Relaxed surfaces of K2Sn2O3 (Pnma)

Miller indices refer to the conventional cell with roughly a = 12.6 Å, b = 6.0 Å, c = 8.6 Å. A slab's termination, or an adsorbate's site, needn't be the most stable one. Unless it was free, the lattice is the bulk crystal's, which may come from another functional.

A (100) slab (8 K, 12 O and 8 Sn atoms), relaxed in r2SCAN:
28
Lattice="5.9324 0 0 0 8.7143 0 0 0 25.8774" pbc="T T F"
K 1.483 1.251 7.914
Sn 1.483 5.815 7.955
O 1.483 3.829 8.477
K 4.449 3.83 8.556
Sn 4.449 7.643 8.866
O 2.99 6.258 9.296
O 5.908 6.258 9.296
O 0.014 1.941 10.062
O 2.952 1.941 10.062
Sn 1.483 3.319 10.477
K 1.483 8.025 10.886
O 4.449 8.204 10.867
Sn 4.449 1.455 11.372
K 4.449 5.722 11.614
K 1.483 2.992 14.264
Sn 1.483 7.26 14.506
O 1.483 0.511 15.011
K 4.449 0.689 14.992
Sn 4.449 5.395 15.4
O 2.98 6.773 15.816
O 5.918 6.773 15.816
O 0.024 2.456 16.582
O 2.942 2.456 16.582
Sn 1.483 1.072 17.012
K 1.483 4.884 17.321
O 4.449 4.885 17.4
Sn 4.449 2.9 17.922
K 4.449 7.463 17.964
